Relaxed structures: C2/c Li3TaO4(001) on Fd-3m Si(100)

2 cells of Li3TaO4(001) on 5 of Si(100), with [010] along [01-3]; the film is strained by +1.8% and +1.5% in the plane and −1.2% along its normal. The learned potential PET-MAD placed the film on the substrate, for up to three pairs of terminations. DFT then relaxed up to 6 Å on each side of the interface, with the rest of the substrate held and the rest of the film rigid, and the same atoms of each slab alone.

The strained slab of C2/c Li3TaO4(001) alone (60 Li, 80 O and 20 Ta atoms), relaxed in r2SCAN+rVV10:
160
Lattice="3.8403 7.6806 0 -7.6806 3.8403 0 0 0 32" pbc="T T F"
O -0.761 4.705 6.536
O -2.681 10.465 6.536
O -5.036 6.158 6.598
O 0.725 8.079 6.599
Li 1.038 3.628 6.693
Li -0.883 9.389 6.694
Li -1.527 2.904 6.769
Li -3.142 5.648 6.824
Li 2.619 7.568 6.824
Li -3.447 8.664 6.769
O -0.016 1.569 6.911
O -1.936 7.329 6.911
O -3.975 3.687 6.963
Ta -6.014 4.569 6.976
O 1.786 5.607 6.963
Ta -0.253 6.489 6.977
O -1.999 2.708 8.797
Ta -3.735 3.406 8.846
O -5.742 4.455 8.845
Ta 2.026 5.326 8.846
O 0.018 6.374 8.845
Li -4.828 6.474 8.775
Li 0.935 8.396 8.772
O -3.919 8.468 8.797
Li -0.151 1.967 8.882
O 1.043 3.7 8.938
Li -2.071 7.728 8.882
O -0.877 9.461 8.938
Li -0.89 4.478 9.034
O -3.011 5.394 8.957
O 2.749 7.314 8.957
Li -2.811 10.238 9.034
O -3.809 3.749 10.826
O 1.952 5.669 10.826
O -0.111 1.577 10.857
Li 1.03 3.316 10.91
Li -5.816 4.617 10.856
Ta -2.998 5.711 10.916
Li -0.056 6.538 10.856
O -2.031 7.337 10.857
Ta 2.762 7.631 10.916
Li -0.889 9.078 10.91
Li -1.952 2.653 11.031
O -1.137 4.624 10.999
O -4.739 6.432 10.982
Li -3.871 8.413 11.031
O 1.021 8.352 10.982
O -3.057 10.385 10.999
Li -3.874 3.609 12.857
O 0.799 3.629 12.891
O -2.78 5.45 12.871
Li 1.887 5.529 12.857
Li -5.127 6.387 12.946
O 2.981 7.37 12.871
Li 0.634 8.307 12.946
O -1.121 9.39 12.891
Li 0.027 1.713 13.033
O -1.893 2.767 13.03
O -5.817 4.441 13.006
Ta -0.808 4.629 12.953
O -0.057 6.361 13.006
Li -1.894 7.474 13.033
O -3.813 8.528 13.03
Ta -2.728 10.389 12.953
O -1.072 4.432 14.904
Li -3.002 5.485 14.899
O -4.835 6.603 14.931
Li 2.759 7.405 14.899
O 0.926 8.523 14.931
O -2.992 10.192 14.904
Ta -2.16 2.574 14.981
O -3.765 3.574 15.043
Li -5.531 4.658 14.988
O 1.995 5.495 15.043
Li 0.229 6.578 14.988
Ta -4.08 8.334 14.981
O -0.186 1.746 15.064
Li 0.903 3.594 15.08
O -2.106 7.506 15.064
Li -1.017 9.355 15.08
O -1.822 2.59 16.937
Li -1.017 4.542 16.921
O -3.743 8.35 16.937
Li -2.938 10.302 16.921
Ta 0.021 1.484 17.02
Li -3.976 3.884 17.012
O -5.923 4.589 16.958
Li 1.784 5.804 17.012
O -0.162 6.509 16.958
Ta -1.9 7.245 17.02
O 0.864 3.454 17.097
O -2.887 5.633 17.08
Li -4.825 6.41 17.106
O 2.873 7.553 17.08
Li 0.936 8.33 17.106
O -1.056 9.214 17.097
O 0.007 1.829 18.973
Li -1.993 2.72 18.963
O -3.928 3.488 18.991
Ta 0.847 3.793 19.048
O 1.832 5.409 18.991
O -1.913 7.589 18.973
Li -3.913 8.48 18.963
Ta -1.073 9.554 19.048
O -0.89 4.529 19.109
Li -5.797 4.575 19.15
Li -2.848 5.242 19.055
O -4.985 6.53 19.132
Li -0.037 6.495 19.15
Li 2.913 7.163 19.055
O 0.775 8.45 19.132
O -2.811 10.289 19.109
Li -0.045 1.7 20.977
O 1.048 3.526 20.997
O -3.025 5.572 21.012
Li -1.965 7.461 20.977
O 2.736 7.492 21.012
O -0.873 9.286 20.997
O -2.006 2.523 21.141
Li -3.818 3.625 21.14
Li -1.3 4.494 21.092
Li 1.942 5.545 21.14
Ta -4.647 6.533 21.082
O -3.926 8.284 21.141
Ta 1.113 8.453 21.082
Li -3.22 10.255 21.092
O -5.724 4.707 21.164
O 0.037 6.627 21.164
Li 0.771 3.64 22.96
O -4.886 6.333 23.041
O 0.874 8.253 23.041
Li -1.149 9.401 22.96
Li -1.658 2.718 23.113
O -0.999 4.726 23.058
Li -3.578 8.478 23.113
O -2.919 10.486 23.058
O 0.037 1.698 23.192
O -4.013 3.581 23.15
Ta -6.042 4.566 23.15
Li -2.929 5.529 23.23
O 1.748 5.501 23.15
Ta -0.282 6.486 23.15
Li 2.832 7.449 23.23
O -1.883 7.458 23.192
Ta -3.742 3.425 25.02
O -5.685 4.548 25.031
Ta 2.019 5.346 25.02
O 0.075 6.469 25.031
O -2.061 2.582 25.081
O -3.981 8.342 25.081
Li -0.088 2.184 25.221
Li -4.598 6.367 25.164
Li -2.008 7.944 25.221
Li 1.163 8.287 25.164
Li -1.05 4.671 25.285
Li -2.971 10.432 25.285
O -3.058 5.165 25.401
O 2.703 7.085 25.401
O 0.879 3.885 25.474
O -1.041 9.645 25.474

The interface (10 H, 60 Li, 80 O, 85 Si and 20 Ta atoms), relaxed in r2SCAN+rVV10:
255
Lattice="3.8403 7.6806 0 -7.6806 3.8403 0 0 0 57.6" pbc="T T F"
H -1.918 1.659 6.752
H -5.758 5.5 6.752
H -1.918 5.5 6.752
H 1.923 5.5 6.752
H -1.918 9.34 6.752
H -5.766 3.691 7.902
H -1.926 3.691 7.902
H -5.766 7.531 7.902
H -1.926 7.531 7.902
H 1.915 7.531 7.902
Si -1.92 2.223 8.126
Si -5.761 6.063 8.126
Si -1.92 6.063 8.126
Si 1.92 6.063 8.126
Si -1.92 9.904 8.126
Si -0.001 1.895 9.417
Si -3.842 5.736 9.417
Si -0.001 5.736 9.417
Si -3.842 9.576 9.417
Si -0.001 9.576 9.417
Si -3.84 3.818 10.773
Si 0 3.818 10.773
Si -3.84 7.658 10.773
Si 0 7.658 10.773
Si -3.84 11.498 10.773
Si -5.761 3.842 12.129
Si -1.921 3.842 12.129
Si 1.92 3.842 12.129
Si -1.921 7.683 12.129
Si 1.92 7.683 12.129
Si -1.92 1.92 13.484
Si -5.76 5.76 13.484
Si -1.92 5.76 13.484
Si 1.92 5.76 13.484
Si -1.92 9.601 13.484
Si -3.84 1.92 14.842
Si 0 1.92 14.842
Si -3.84 5.76 14.842
Si 0 5.76 14.842
Si -3.84 9.601 14.842
Si 0 0 16.2
Si -3.84 3.84 16.2
Si 0 3.84 16.2
Si -3.84 7.681 16.2
Si 0 7.681 16.2
Si -5.76 3.84 17.557
Si -1.92 3.84 17.557
Si 1.92 3.84 17.557
Si -1.92 7.681 17.557
Si 1.92 7.681 17.557
Si -1.92 1.92 18.915
Si -5.76 5.76 18.915
Si -1.92 5.76 18.915
Si 1.92 5.76 18.915
Si -1.92 9.601 18.915
Si -3.84 1.92 20.273
Si 0 1.92 20.273
Si -3.84 5.76 20.273
Si 0 5.76 20.273
Si -3.84 9.601 20.273
Si 0 0 21.631
Si -3.84 3.84 21.631
Si 0 3.84 21.631
Si -3.84 7.681 21.631
Si 0 7.681 21.631
Si -5.76 3.84 22.988
Si -1.92 3.84 22.988
Si 1.92 3.84 22.988
Si -1.92 7.681 22.988
Si 1.92 7.681 22.988
Si -1.92 1.92 24.346
Si -5.76 5.76 24.346
Si -1.92 5.76 24.346
Si 1.92 5.76 24.346
Si -1.92 9.601 24.346
Si 0.001 1.838 25.692
Si 0.007 5.739 25.688
Si -3.842 5.867 25.666
Si -0.008 9.599 25.709
Si -3.839 9.594 25.775
Si -3.852 3.946 26.921
Si -0.007 3.761 26.973
Si -0.035 7.64 27.06
Si -3.808 7.683 27.184
Si 3.78 7.682 27.181
Si -1.952 3.826 28.254
Si 1.865 3.793 28.442
Si -5.666 3.871 28.369
Si 1.797 7.753 28.545
Si -1.854 7.645 28.568
Si -2.746 2.087 29.637
Si -6.351 5.688 29.645
Si -1.269 5.532 29.722
Si 1.191 5.745 29.652
Si -1.342 9.678 29.679
O -1.636 4.911 31.275
O 1.705 5.689 31.263
Li -1.092 8.048 31.726
Li 0.341 4.039 31.888
Li -5.62 3.014 32.079
Ta -2.555 3.244 32.074
O -4.162 4.282 32.254
Li -6.876 5.34 32.3
Li -3.78 6.193 32.35
O -2.909 8.075 32.259
O -0.808 2.552 32.441
Ta -4.4 9.134 32.398
O 0.422 9.08 32.429
O -3.738 10.901 32.42
O -5.49 7.263 32.489
Li 2.322 8.296 32.489
O -2.731 3.163 34.21
Li -4.464 4.282 34.224
O -6.486 5.37 34.347
O -0.674 7.295 34.33
O -4.754 9.06 34.255
Li -0.855 2.497 34.42
Ta -5.799 7.099 34.405
Li -2.57 8.021 34.389
Ta 0.038 9.077 34.376
O -1.594 10.014 34.386
Li -3.335 11.155 34.383
O 0.314 4.313 34.492
Li -1.357 5.415 34.454
Li 1.061 6.226 34.541
O -3.763 6.326 34.472
O 2.025 8.162 34.478
Li -2.658 3.341 36.31
O -5.392 7.15 36.344
O 0.371 9.057 36.33
O -1.804 5.339 36.356
Ta -3.555 6.048 36.422
Ta 2.23 7.973 36.42
Li -4.561 9.107 36.352
Li -1.788 10.355 36.398
O -3.708 11.085 36.37
O -0.798 2.261 36.499
O -4.499 4.415 36.476
Li 0.131 4.613 36.46
Li -6.475 5.18 36.51
O 1.256 6.344 36.508
Li -0.719 7.174 36.512
O -2.714 8.026 36.497
O 0.18 4.209 38.394
O -3.565 6.39 38.377
Li -5.565 7.28 38.366
O 2.195 8.31 38.377
Li 0.195 9.201 38.366
O -1.74 9.969 38.394
Ta -0.806 2.594 38.451
O -2.543 3.329 38.513
Li -4.5 4.043 38.458
O -6.638 5.33 38.535
Li 1.26 5.963 38.458
O -0.877 7.25 38.535
Ta -2.726 8.354 38.451
O -4.463 9.089 38.513
Li -1.689 5.296 38.553
Li -3.609 11.056 38.553
O -0.595 2.331 40.408
O -4.696 4.351 40.429
Li -3.609 6.251 40.395
O 1.064 6.271 40.429
O -2.515 8.092 40.408
Li 2.151 8.171 40.395
Li -2.942 3.269 40.484
Ta -6.303 5.351 40.491
O -5.552 7.083 40.543
Ta -0.543 7.271 40.491
Li -4.862 9.029 40.484
O 0.208 9.003 40.543
Li 0.291 4.355 40.571
O -1.628 5.41 40.568
Li -1.629 10.116 40.571
O -3.548 11.17 40.568
Li -0.817 2.366 42.437
O -6.567 5.153 42.442
O -0.807 7.074 42.442
Li -2.737 8.127 42.437
O -2.65 3.485 42.469
Ta -1.895 5.216 42.519
Li -5.266 7.3 42.526
O -4.57 9.245 42.469
Li 0.494 9.22 42.526
Ta -3.815 10.976 42.519
Li -4.593 4.316 42.618
O 0.079 4.388 42.602
O -3.501 6.216 42.58
Li 1.168 6.236 42.618
O 2.26 8.137 42.58
O -1.842 10.148 42.602
O -1.558 5.232 44.475
Li -6.513 5.263 44.459
O -5.658 7.231 44.496
Li -0.753 7.184 44.459
O 0.103 9.152 44.496
O -3.478 10.992 44.475
O -0.702 2.515 44.618
Li -2.64 3.291 44.644
Ta 0.285 4.126 44.558
O -4.631 4.175 44.635
O 1.129 6.095 44.635
Li -3.711 6.526 44.55
O -2.622 8.275 44.618
Li 2.049 8.446 44.55
Li -4.56 9.052 44.644
Ta -1.635 9.887 44.558
O 0.267 4.463 46.504
Li -1.717 5.359 46.477
O -3.691 6.146 46.515
O 2.069 8.067 46.515
O -1.653 10.223 46.504
Li -3.637 11.12 46.477
Li -0.675 2.111 46.586
Ta -4.64 4.516 46.585
O -6.4 5.208 46.644
Ta 1.12 6.437 46.585
O -0.64 7.128 46.644
Li -5.532 7.219 46.639
Li -2.595 7.871 46.586
Li 0.229 9.139 46.639
O -2.818 3.421 46.662
O -4.738 9.181 46.662
O -0.892 2.402 48.541
O -4.424 4.27 48.543
Li 0.236 4.377 48.503
O 1.336 6.19 48.543
O -2.812 8.163 48.541
Li -1.684 10.137 48.503
Ta -2.455 3.459 48.643
Li -6.853 5.15 48.599
Li -1.093 7.07 48.599
O -5.571 7.302 48.645
Ta -4.376 9.22 48.643
O 0.189 9.222 48.645
O -1.695 5.172 48.695
Li -3.565 6.238 48.729
Li 2.196 8.158 48.729
O -3.615 10.932 48.695
O -2.715 3.224 50.53
Ta -5.742 7.038 50.511
O -4.635 8.985 50.53
Ta 0.019 8.959 50.511
O -6.619 5.377 50.58
O -0.859 7.297 50.58
Li -0.88 2.126 50.749
Li -4.44 4.336 50.708
Li -1.189 5.351 50.699
Li 1.321 6.256 50.708
Li -2.801 7.886 50.749
Li -3.109 11.111 50.699
O 0.471 4.342 50.935
O -4.006 6.35 50.902
O 1.755 8.27 50.902
O -1.449 10.102 50.935

The strained slab of C2/c Li3TaO4(001) alone (60 Li, 80 O and 20 Ta atoms), relaxed in r2SCAN+rVV10:
160
Lattice="3.8403 7.6806 0 -7.6806 3.8403 0 0 0 32" pbc="T T F"
O -0.882 2.453 6.578
O -4.107 4.257 6.602
O 1.653 6.178 6.602
O -2.803 8.213 6.578
Li -5.315 2.71 6.734
Li 0.445 4.63 6.734
Li -6.915 5.266 6.795
Li -3.647 6.284 6.787
Li -1.155 7.186 6.795
Li 2.114 8.204 6.787
O -1.501 5.237 6.916
O -3.421 10.998 6.916
Ta -2.374 3.572 6.99
O -5.372 7.402 6.971
Ta -4.294 9.332 6.99
O 0.389 9.322 6.971
Li -4.534 4.378 8.779
O -6.406 5.448 8.805
Li 1.227 6.298 8.779
O -0.646 7.368 8.805
O -2.534 3.326 8.855
Li -7.019 3.538 8.899
Li -1.259 5.458 8.899
Ta -5.647 7.16 8.858
O -4.455 9.087 8.855
Ta 0.114 9.08 8.858
Li -0.66 2.405 8.999
O 0.469 4.375 8.957
O -3.675 6.354 8.962
Li -2.581 8.165 8.999
O 2.085 8.274 8.962
O -1.451 10.136 8.957
O -5.289 7.199 10.834
O 0.471 9.119 10.834
Li -2.563 3.401 10.864
Li 0.255 4.665 10.921
O -1.703 5.407 10.863
Ta -3.459 6.103 10.923
Ta 2.301 8.023 10.923
Li -4.483 9.162 10.864
Li -1.665 10.426 10.921
O -3.624 11.167 10.863
O -0.69 2.317 11.001
O -4.412 4.475 10.985
Li -6.385 5.267 11.033
O 1.348 6.395 10.985
Li -0.624 7.187 11.033
O -2.61 8.077 11.001
Ta -0.708 2.65 12.949
O 0.277 4.266 12.892
O -3.468 6.446 12.874
Li -5.468 7.337 12.864
Ta -2.628 8.411 12.949
O 2.293 8.367 12.874
Li 0.293 9.257 12.864
O -1.643 10.026 12.892
O -2.445 3.386 13.01
Li -4.403 4.099 12.956
O -6.54 5.387 13.033
Li 1.358 6.02 12.956
O -0.78 7.307 13.033
O -4.365 9.146 13.01
Li -1.592 5.352 13.051
Li -3.512 11.113 13.051
O -0.497 2.388 14.906
O -4.599 4.408 14.926
Li -3.512 6.308 14.892
O 1.161 6.328 14.926
O -2.417 8.149 14.906
Li 2.249 8.228 14.892
Li -2.844 3.326 14.981
Ta -6.206 5.408 14.988
O -5.455 7.14 15.041
Ta -0.445 7.328 14.988
Li -4.765 9.086 14.981
O 0.306 9.06 15.041
Li 0.389 4.412 15.069
O -1.531 5.466 15.066
Li -1.531 10.173 15.069
O -3.451 11.227 15.066
Li -0.719 2.423 16.934
O -6.47 5.21 16.939
O -0.71 7.13 16.939
Li -2.639 8.184 16.934
O -2.552 3.542 16.967
Ta -1.798 5.272 17.016
Li -5.169 7.357 17.023
O -4.473 9.302 16.967
Li 0.591 9.277 17.023
Ta -3.718 11.033 17.016
Li -4.495 4.373 17.116
O 0.176 4.444 17.099
O -3.403 6.273 17.078
Li 1.265 6.293 17.116
O 2.357 8.193 17.078
O -1.744 10.205 17.099
Li -6.415 5.32 18.956
O -1.46 5.288 18.972
Li -3.614 6.583 19.048
Li -0.655 7.24 18.956
O -5.56 7.288 18.994
Li 2.147 8.503 19.048
O 0.2 9.208 18.994
O -3.38 11.049 18.972
O -0.605 2.572 19.115
Li -2.542 3.348 19.141
O -4.534 4.232 19.132
Ta 0.383 4.183 19.056
O 1.226 6.152 19.132
O -2.525 8.332 19.115
Li -4.463 9.109 19.141
Ta -1.537 9.943 19.056
O 0.365 4.52 21.001
Li -1.619 5.416 20.975
O -3.594 6.203 21.012
O 2.167 8.123 21.012
O -1.555 10.28 21.001
Li -3.539 11.176 20.975
Li -0.578 2.168 21.083
Ta -4.543 4.573 21.083
O -6.303 5.265 21.141
Ta 1.218 6.493 21.083
O -0.542 7.185 21.141
Li -5.434 7.276 21.136
Li -2.498 7.928 21.083
Li 0.326 9.196 21.136
O -2.72 3.477 21.16
O -4.641 9.238 21.16
O -0.794 2.459 23.039
O -4.327 4.327 23.041
Li 0.333 4.434 23.001
O 1.433 6.247 23.041
O -2.715 8.22 23.039
Li -1.587 10.194 23.001
Ta -2.358 3.516 23.141
Li -6.756 5.207 23.096
Li -0.995 7.127 23.096
O -5.474 7.359 23.142
Ta -4.278 9.276 23.141
O 0.287 9.279 23.142
O -1.598 5.229 23.193
Li -3.467 6.295 23.227
Li 2.293 8.215 23.227
O -3.518 10.989 23.193
O -2.618 3.281 25.028
Ta -5.644 7.095 25.009
O -4.538 9.042 25.028
Ta 0.116 9.015 25.009
O -6.522 5.434 25.077
O -0.762 7.354 25.077
Li -0.783 2.183 25.247
Li -6.852 3.488 25.197
Li -4.342 4.393 25.206
Li -1.092 5.408 25.197
Li 1.418 6.313 25.206
Li -2.703 7.943 25.247
O 0.568 4.399 25.433
O -3.908 6.407 25.399
O 1.852 8.327 25.399
O -1.352 10.159 25.433
